Relaxed structures: Si0.90625Sn0.09375/Si0.59375Ge0.40625 on Si0.78125Ge0.21875(001)

Each layer is strained to the substrate's lattice, and an alloy is one quasirandom cell.

Bulk Si0.90625Sn0.09375, strained in its (001) plane (29 Si and 3 Sn atoms), relaxed in r2SCAN+rVV10:
32
Lattice="7.7499 0 0 0 7.7499 0 0 0 11.1434" pbc="T T T"
Si 0.021 3.899 0.724
Si 0.041 7.739 0.746
Si 3.854 3.792 0.829
Si 3.84 0.088 0.851
Si 5.833 0.017 2.12
Si 1.917 3.88 2.147
Si 5.832 3.856 2.119
Si 1.918 7.745 2.144
Si 1.919 1.916 3.478
Si 5.831 1.936 3.507
Si 1.935 5.831 3.463
Si 5.812 5.81 3.483
Si 0.021 1.914 4.84
Si 3.853 1.914 4.844
Si 0.035 5.827 4.825
Si 3.836 5.825 4.825
Si 0.134 3.863 6.114
Si 3.735 3.882 6.142
Si 0.025 0.002 6.214
Si 3.854 7.728 6.241
Sn 5.826 3.955 7.533
Si 5.835 7.676 7.533
Si 1.919 0.016 7.637
Si 1.914 3.852 7.628
Si 1.829 5.809 8.944
Si 5.943 5.936 9.042
Si 1.93 1.934 9.063
Sn 5.8 1.832 9.173
Si 0.035 5.838 10.462
Sn 3.862 5.83 10.459
Si 0.132 1.93 10.575
Si 3.727 1.926 10.589

A superlattice of the two layers (18 Ge, 75 Si and 3 Sn atoms), relaxed in r2SCAN:
96
Lattice="7.7499 0 0 0 7.7499 0 0 0 33.3256" pbc="T T T"
Si 3.891 0.013 0.729
Si 3.881 3.857 0.748
Si 7.745 3.871 0.735
Si 7.734 7.749 0.707
Si 1.937 0 2.032
Si 1.939 3.867 2.089
Si 5.812 3.87 2.115
Si 5.814 7.747 2.108
Si 1.945 1.901 3.418
Si 1.938 5.84 3.392
Si 5.807 1.932 3.478
Si 5.812 5.809 3.485
Si 0.029 1.908 4.782
Si 3.848 1.908 4.829
Si 0.051 5.829 4.793
Si 3.822 5.828 4.798
Si 0.142 3.856 6.077
Si 3.73 3.883 6.122
Si 0.031 0.006 6.184
Si 3.851 7.725 6.227
Sn 5.832 3.952 7.514
Si 5.839 7.677 7.515
Si 1.917 0.017 7.622
Si 1.911 3.849 7.612
Si 1.827 5.81 8.931
Si 5.945 5.938 9.034
Si 1.929 1.933 9.055
Sn 5.801 1.829 9.171
Si 0.04 5.845 10.46
Sn 3.857 5.836 10.457
Si 0.14 1.926 10.578
Si 3.719 1.922 10.592
Si 0.027 3.902 11.861
Si 0.058 7.738 11.911
Si 3.821 0.089 12.015
Si 3.848 3.793 11.971
Si 5.835 3.857 13.245
Si 5.832 0.024 13.257
Si 1.913 3.888 13.301
Si 1.918 7.745 13.361
Si 5.838 1.945 14.64
Si 5.81 5.81 14.603
Si 1.912 1.956 14.674
Si 1.937 5.801 14.68
Si 7.74 1.945 16.021
Si 3.884 1.967 15.994
Si 3.889 5.788 16
Si 7.734 5.81 15.989
Ge 3.882 0.002 17.39
Si 3.883 3.877 17.383
Ge 7.74 3.884 17.406
Ge 7.742 7.745 17.401
Si 1.938 0.002 18.797
Si 1.968 3.877 18.77
Si 5.781 3.897 18.778
Si 5.811 7.731 18.81
Si 1.944 1.947 20.144
Si 1.928 5.806 20.127
Ge 5.804 1.951 20.179
Si 5.822 5.801 20.156
Si 0.038 1.971 21.531
Si 0.014 5.779 21.499
Ge 3.861 5.809 21.546
Si 3.835 1.943 21.553
Si 3.856 0.029 22.912
Si 3.835 3.848 22.932
Si 0.041 3.884 22.906
Ge 0.016 7.741 22.883
Ge 5.785 0.005 24.3
Si 1.934 3.874 24.326
Ge 5.816 3.87 24.271
Ge 1.962 0 24.356
Ge 5.835 1.947 25.748
Si 1.917 1.97 25.725
Si 1.97 5.778 25.718
Ge 5.776 5.803 25.741
Si 0.034 1.943 27.121
Ge 0.036 5.808 27.113
Si 3.837 5.776 27.144
Ge 3.841 1.972 27.152
Ge 0.021 0.027 28.544
Ge 0.015 3.848 28.55
Si 3.858 3.903 28.566
Ge 3.855 7.717 28.552
Si 5.794 3.895 29.906
Si 5.817 7.728 29.921
Si 1.934 0.002 29.981
Si 1.956 3.872 29.961
Si 1.946 1.941 31.334
Ge 5.803 1.942 31.299
Si 1.91 5.807 31.312
Si 5.842 5.805 31.278
Si 0.01 1.943 32.691
Si 3.864 1.939 32.709
Ge 3.887 5.807 32.673
Si 7.739 5.802 32.683
